Relaxed structures: Co4N

In Co4N, a fraction x of the Co atoms was replaced by Zn. Every composition used one cell of 10 atoms with 8 of these sites, and the atoms and the lattice relaxed.

ZnCo3N (Pm-3m), spin-polarized, relaxed in r2SCAN (our DFT code):
{"group": "Pm-3m", "cell": {"a": 3.721}, "sites": [["Co", "3c", 0, 0.5, 0.5], ["N", "1b", 0.5, 0.5, 0.5], ["Zn", "1a", 0, 0, 0]]}

ZnCo3N (Pm-3m), spin-polarized, relaxed in PBEsol (our DFT code):
{"group": "Pm-3m", "cell": {"a": 3.684}, "sites": [["Co", "3c", 0, 0.5, 0.5], ["N", "1b", 0.5, 0.5, 0.5], ["Zn", "1a", 0, 0, 0]]}

ZnCo3N (Pm-3m), spin-polarized, relaxed in r2SCAN+rVV10 (our DFT code):
{"group": "Pm-3m", "cell": {"a": 3.71}, "sites": [["Co", "3c", 0, 0.5, 0.5], ["N", "1b", 0.5, 0.5, 0.5], ["Zn", "1a", 0, 0, 0]]}

Zn2Co2N (P4/mmm), spin-polarized, relaxed in r2SCAN (our DFT code):
{"group": "P4/mmm", "cell": {"a": 3.735, "c": 3.954}, "sites": [["Co", "2e", 0, 0.5, 0.5], ["N", "1d", 0.5, 0.5, 0.5], ["Zn", "1a", 0, 0, 0], ["Zn", "1c", 0.5, 0.5, 0]]}

Zn2Co2N (P4/mmm), spin-polarized, relaxed in PBEsol (our DFT code):
{"group": "P4/mmm", "cell": {"a": 3.698, "c": 3.959}, "sites": [["Co", "2e", 0, 0.5, 0.5], ["N", "1d", 0.5, 0.5, 0.5], ["Zn", "1a", 0, 0, 0], ["Zn", "1c", 0.5, 0.5, 0]]}

Zn2Co2N (P4/mmm), spin-polarized, relaxed in vdW-DF2 (VASP):
{"group": "P4/mmm", "cell": {"a": 3.846, "c": 4.218}, "sites": [["Co", "2e", 0, 0.5, 0.5], ["N", "1d", 0.5, 0.5, 0.5], ["Zn", "1a", 0, 0, 0], ["Zn", "1c", 0.5, 0.5, 0]]}

Zn2Co2N (P4/mmm), spin-polarized, relaxed in r2SCAN+rVV10 (our DFT code):
{"group": "P4/mmm", "cell": {"a": 3.725, "c": 3.936}, "sites": [["Co", "2e", 0, 0.5, 0.5], ["N", "1d", 0.5, 0.5, 0.5], ["Zn", "1a", 0, 0, 0], ["Zn", "1c", 0.5, 0.5, 0]]}

Zn2Co2N (P4/mmm), spin-polarized, relaxed in HSE03 (our DFT code):
{"group": "P4/mmm", "cell": {"a": 3.83, "c": 3.953}, "sites": [["Co", "2e", 0, 0.5, 0.5], ["N", "1d", 0.5, 0.5, 0.5], ["Zn", "1a", 0, 0, 0], ["Zn", "1c", 0.5, 0.5, 0]]}

Zn2Co2N (P4/mmm), spin-polarized, relaxed in HSE06 (our DFT code):
{"group": "P4/mmm", "cell": {"a": 3.83, "c": 3.943}, "sites": [["Co", "2e", 0, 0.5, 0.5], ["N", "1d", 0.5, 0.5, 0.5], ["Zn", "1a", 0, 0, 0], ["Zn", "1c", 0.5, 0.5, 0]]}

Zn3CoN (P4/mmm), spin-polarized, relaxed in r2SCAN+rVV10 (our DFT code):
{"group": "P4/mmm", "cell": {"a": 4.119, "c": 3.624}, "sites": [["Co", "1c", 0.5, 0.5, 0], ["N", "1d", 0.5, 0.5, 0.5], ["Zn", "1a", 0, 0, 0], ["Zn", "2e", 0, 0.5, 0.5]]}

Zn4N (Pm-3m), relaxed in r2SCAN (our DFT code):
{"group": "Pm-3m", "cell": {"a": 4.109}, "sites": [["N", "1b", 0.5, 0.5, 0.5], ["Zn", "1a", 0, 0, 0], ["Zn", "3c", 0, 0.5, 0.5]]}

Zn4N (Pm-3m), relaxed in r2SCAN+rVV10 (our DFT code):
{"group": "Pm-3m", "cell": {"a": 4.093}, "sites": [["N", "1b", 0.5, 0.5, 0.5], ["Zn", "1a", 0, 0, 0], ["Zn", "3c", 0, 0.5, 0.5]]}

Zn4N (Pm-3m), relaxed in HSE06 (our DFT code):
{"group": "Pm-3m", "cell": {"a": 4.155}, "sites": [["N", "1b", 0.5, 0.5, 0.5], ["Zn", "1a", 0, 0, 0], ["Zn", "3c", 0, 0.5, 0.5]]}
